Relaxed structures: P42/mnm RuO2(100) on P2/c YTaO4(010)

4 cells of RuO2(100) on 2 of YTaO4(010), with [011] along [001]; the film is strained by +0.8% and −4.2% in the plane and +2.2% along its normal. The learned potential PET-MAD placed the film on the substrate, for up to three pairs of terminations. DFT then relaxed up to 6 Å on each side of the interface, with the rest of the substrate held and the rest of the film rigid, and the same atoms of each slab alone.

The interface (112 O, 24 Ru, 16 Ta and 16 Y atoms), relaxed in r2SCAN+rVV10:
168
Lattice="0.6015 5.2583 0 -10.2164 0 0 0 0 48" pbc="T T F"
O -6.535 0.232 6.549
O -1.427 0.232 6.549
O -8.489 2.405 6.548
O -3.381 2.405 6.548
Y -4.659 3.946 7.504
Y 0.45 3.946 7.504
Ta -7.515 1.316 7.662
Ta -2.406 1.316 7.662
O -8.877 0.078 8.406
O -3.769 0.078 8.406
O -6.148 2.553 8.409
O -1.04 2.553 8.409
O -8.536 2.687 9.212
O -3.428 2.687 9.212
O -5.889 5.2 9.213
O -0.78 5.2 9.213
Ta -7.212 3.943 9.907
Ta -2.104 3.943 9.907
Y -4.958 1.315 10.26
Y 0.15 1.315 10.26
O -6.039 3.128 11.095
O -0.931 3.128 11.095
O -8.385 4.76 11.093
O -3.277 4.76 11.093
O -6.33 0.522 11.997
O -1.222 0.522 11.997
O -8.694 2.107 11.997
O -3.585 2.107 11.997
Y -4.657 3.944 12.825
Y 0.451 3.944 12.825
Ta -7.512 1.315 13.211
Ta -2.404 1.315 13.211
O -8.843 0.04 13.932
O -3.735 0.04 13.932
O -6.181 2.59 13.932
O -1.073 2.59 13.932
O -8.543 2.669 14.607
O -3.434 2.669 14.607
O -5.88 5.219 14.607
O -0.772 5.219 14.607
Ta -7.211 3.944 15.328
Ta -2.103 3.944 15.328
Y -4.958 1.315 15.714
Y 0.15 1.315 15.714
O -6.03 3.151 16.541
O -0.921 3.151 16.541
O -8.393 4.736 16.541
O -3.285 4.736 16.541
O -6.33 0.522 17.429
O -1.222 0.522 17.429
O -8.694 2.107 17.429
O -3.585 2.107 17.429
Y -4.657 3.944 18.256
Y 0.451 3.944 18.256
Ta -7.512 1.315 18.643
Ta -2.404 1.315 18.643
O -8.843 0.04 19.364
O -3.735 0.04 19.364
O -6.181 2.59 19.364
O -1.073 2.59 19.364
O -8.543 2.669 20.038
O -3.434 2.669 20.038
O -5.88 5.219 20.038
O -0.772 5.219 20.038
Ta -7.211 3.944 20.759
Ta -2.103 3.944 20.759
Y -4.958 1.315 21.146
Y 0.15 1.315 21.146
O -6.03 3.151 21.973
O -0.921 3.151 21.973
O -8.393 4.736 21.973
O -3.285 4.736 21.973
O -1.239 0.614 22.765
O -6.343 0.485 22.904
O -8.653 2.108 22.906
O -3.658 2.073 22.872
Y -9.723 3.97 23.626
Y -4.716 3.879 23.751
Ta -2.42 1.327 24.048
Ta -7.515 1.259 24.12
O -8.891 0.069 24.793
O -1.033 2.599 24.82
O -6.207 2.462 24.918
O -3.106 5.229 24.856
O -0.742 5.183 25.133
O -3.35 2.581 25.486
O -5.888 4.992 25.472
O -8.61 2.836 25.577
Ta -1.938 3.994 26.16
Y 0.052 1.244 26.375
Y -4.996 1.111 26.453
Ta -7.274 3.899 26.489
O -8.314 0.536 27.188
O -3.264 4.436 27.416
O -0.679 5.06 27.434
O -6.149 2.815 27.53
O -1.142 2.696 27.655
O -3.75 1.781 28.243
O -8.509 3.792 28.183
O -6.238 0.23 28.372
Ru -2.668 3.143 28.946
Ru -0.12 4.062 28.975
Ru -8.095 0.179 29.108
Ru -5.427 1.733 29.21
O -9.962 0.32 29.793
O -7.251 1.744 29.945
O -4.428 3.278 29.918
O -1.76 4.574 29.902
O -2.105 1.957 30.35
O -9.62 2.969 30.466
O -4.745 0.598 30.584
O -6.878 4.403 30.555
Ru -2.923 0.457 31.349
Ru -0.431 1.553 31.278
Ru -7.861 2.906 31.349
Ru -5.086 4.326 31.385
O -8.851 1.434 32.176
O -6.054 2.807 32.211
O -3.305 4.225 32.236
O -1.213 0.087 32.273
O -0.961 2.759 32.738
O -6.385 0.191 32.772
O -3.636 1.548 32.762
O -8.462 4.073 32.764
Ru -8.143 0.319 33.631
Ru -5.417 1.648 33.642
Ru -2.701 2.981 33.633
Ru 0.009 4.22 33.651
O -9.879 0.47 34.528
O -7.174 1.785 34.528
O -4.47 3.1 34.528
O -1.765 4.414 34.528
O -4.767 0.47 35.022
O -2.062 1.784 35.022
O -9.574 3.099 35.022
O -6.87 4.413 35.022
Ru -3.019 0.33 35.919
Ru -0.315 1.645 35.919
Ru -7.827 2.96 35.919
Ru -5.122 4.274 35.919
O -1.265 0.189 36.8
O -8.777 1.504 36.8
O -6.072 2.818 36.8
O -3.368 4.133 36.8
O -6.372 0.189 37.324
O -3.668 1.504 37.324
O -0.963 2.818 37.324
O -8.475 4.133 37.324
Ru -8.129 0.339 38.209
Ru -5.425 1.653 38.209
Ru -2.72 2.968 38.209
Ru -0.016 4.282 38.209
O -9.886 0.486 39.1
O -7.181 1.8 39.1
O -4.477 3.115 39.1
O -1.772 4.429 39.1
O -4.793 0.51 39.65
O -2.089 1.825 39.65
O -9.601 3.14 39.65
O -6.896 4.454 39.65
Ru -2.988 0.266 40.493
Ru -0.284 1.581 40.493
Ru -7.796 2.896 40.493
Ru -5.092 4.21 40.493
O -1.386 0.416 41.471
O -8.898 1.731 41.471
O -6.194 3.046 41.471
O -3.489 4.36 41.471

The strained slab of P42/mnm RuO2(100) alone (48 O and 24 Ru atoms), relaxed in r2SCAN+rVV10:
72
Lattice="0.6015 5.2583 0 -10.2164 0 0 0 0 26.88" pbc="T T F"
O -6.498 0.458 6.797
O -3.791 1.768 6.795
O -1.086 3.079 6.794
O -8.6 4.398 6.794
Ru -8.094 0.29 7.789
Ru -5.386 1.607 7.788
Ru -2.681 2.919 7.788
Ru 0.021 4.233 7.788
O -9.907 0.539 8.612
O -7.202 1.853 8.612
O -4.497 3.169 8.611
O -1.791 4.481 8.615
O -4.777 0.511 9.181
O -2.072 1.825 9.181
O -9.585 3.138 9.18
O -6.881 4.454 9.18
Ru -3.016 0.357 10.068
Ru -0.312 1.672 10.069
Ru -7.823 2.985 10.067
Ru -5.12 4.302 10.068
O -1.252 0.192 10.941
O -8.764 1.509 10.943
O -6.06 2.826 10.944
O -3.355 4.138 10.942
O -6.36 0.193 11.472
O -3.655 1.507 11.472
O -0.951 2.825 11.47
O -8.462 4.137 11.47
Ru -8.114 0.336 12.357
Ru -5.41 1.651 12.357
Ru -2.706 2.966 12.357
Ru 0 4.28 12.357
O -9.873 0.486 13.243
O -7.168 1.801 13.243
O -4.464 3.115 13.243
O -1.759 4.43 13.243
O -4.761 0.485 13.737
O -2.056 1.8 13.737
O -9.568 3.115 13.737
O -6.864 4.429 13.737
Ru -3.013 0.346 14.633
Ru -0.309 1.661 14.633
Ru -7.821 2.975 14.633
Ru -5.116 4.29 14.633
O -1.259 0.205 15.515
O -8.771 1.519 15.515
O -6.067 2.834 15.515
O -3.362 4.149 15.515
O -6.366 0.205 16.038
O -3.662 1.52 16.038
O -0.957 2.834 16.038
O -8.469 4.149 16.038
Ru -8.123 0.354 16.923
Ru -5.419 1.669 16.923
Ru -2.714 2.984 16.923
Ru -0.01 4.298 16.923
O -9.88 0.501 17.814
O -7.175 1.816 17.814
O -4.471 3.131 17.814
O -1.767 4.445 17.814
O -4.788 0.526 18.365
O -2.083 1.841 18.365
O -9.595 3.155 18.365
O -6.891 4.47 18.365
Ru -2.983 0.282 19.207
Ru -0.278 1.597 19.207
Ru -7.79 2.911 19.207
Ru -5.086 4.226 19.207
O -1.38 0.432 20.186
O -8.892 1.747 20.186
O -6.188 3.061 20.186
O -3.483 4.376 20.186
